Relaxed crystal structures

Ba3Y2O5F2 (I4/mmm), relaxed in r2SCAN:
{"group": "I4/mmm", "cell": {"a": 4.399, "c": 22.491}, "sites": [["Ba", "2a", 0, 0, 0], ["Ba", "4e", 0, 0, 0.1765], ["Y", "4e", 0, 0, 0.4043], ["O", "2b", 0, 0, 0.5], ["O", "8g", 0, 0.5, 0.1075], ["F", "4e", 0, 0, 0.2947]]}

BaSrTi2O6 (P4/mmm), relaxed in r2SCAN:
{"group": "P4/mmm", "cell": {"a": 3.951, "c": 7.899}, "sites": [["Ba", "1a", 0, 0, 0], ["Sr", "1b", 0, 0, 0.5], ["Ti", "2h", 0.5, 0.5, 0.2551], ["O", "1c", 0.5, 0.5, 0], ["O", "1d", 0.5, 0.5, 0.5], ["O", "4i", 0, 0.5, 0.2583]]}

BaLaAlTiO6 (P4mm), relaxed in r2SCAN:
{"group": "P4mm", "cell": {"a": 3.91, "c": 7.767}, "sites": [["Ba", "1a", 0, 0, 0], ["La", "1a", 0, 0, 0.5242], ["Ti", "1b", 0.5, 0.5, 0.2594], ["Al", "1b", 0.5, 0.5, 0.7555], ["O", "1b", 0.5, 0.5, 0.0075], ["O", "1b", 0.5, 0.5, 0.5104], ["O", "2c", 0.5, 0, 0.273], ["O", "2c", 0.5, 0, 0.7415]]}

BaLaAlTiO6 (Pmmm), relaxed in r2SCAN:
{"group": "Pmmm", "cell": {"a": 5.512, "b": 5.517, "c": 3.895}, "sites": [["Ba", "1a", 0, 0, 0], ["La", "1f", 0.5, 0.5, 0], ["Ti", "1d", 0.5, 0, 0.5], ["Al", "1g", 0, 0.5, 0.5], ["O", "1b", 0.5, 0, 0], ["O", "1e", 0, 0.5, 0], ["O", "4z", 0.2586, 0.2611, 0.5]]}

BaSrHf2O6 (P4/mmm), relaxed in r2SCAN:
{"group": "P4/mmm", "cell": {"a": 4.148, "c": 8.294}, "sites": [["Ba", "1a", 0, 0, 0], ["Sr", "1b", 0, 0, 0.5], ["Hf", "2h", 0.5, 0.5, 0.2534], ["O", "1c", 0.5, 0.5, 0], ["O", "1d", 0.5, 0.5, 0.5], ["O", "4i", 0, 0.5, 0.2566]]}

BaSrHf2O6 (Fm-3m), relaxed in r2SCAN:
{"group": "Fm-3m", "cell": {"a": 8.297}, "sites": [["Ba", "4a", 0, 0, 0], ["Sr", "4b", 0.5, 0.5, 0.5], ["Hf", "8c", 0.25, 0.25, 0.25], ["O", "24d", 0, 0.25, 0.25]]}

BaPrAlTiO6 (P4mm), relaxed in r2SCAN:
{"group": "P4mm", "cell": {"a": 3.9, "c": 7.75}, "sites": [["Ba", "1a", 0, 0, 0], ["Pr", "1a", 0, 0, 0.5248], ["Ti", "1b", 0.5, 0.5, 0.2604], ["Al", "1b", 0.5, 0.5, 0.7546], ["O", "1b", 0.5, 0.5, 0.0066], ["O", "1b", 0.5, 0.5, 0.5101], ["O", "2c", 0.5, 0, 0.2738], ["O", "2c", 0.5, 0, 0.7389]]}
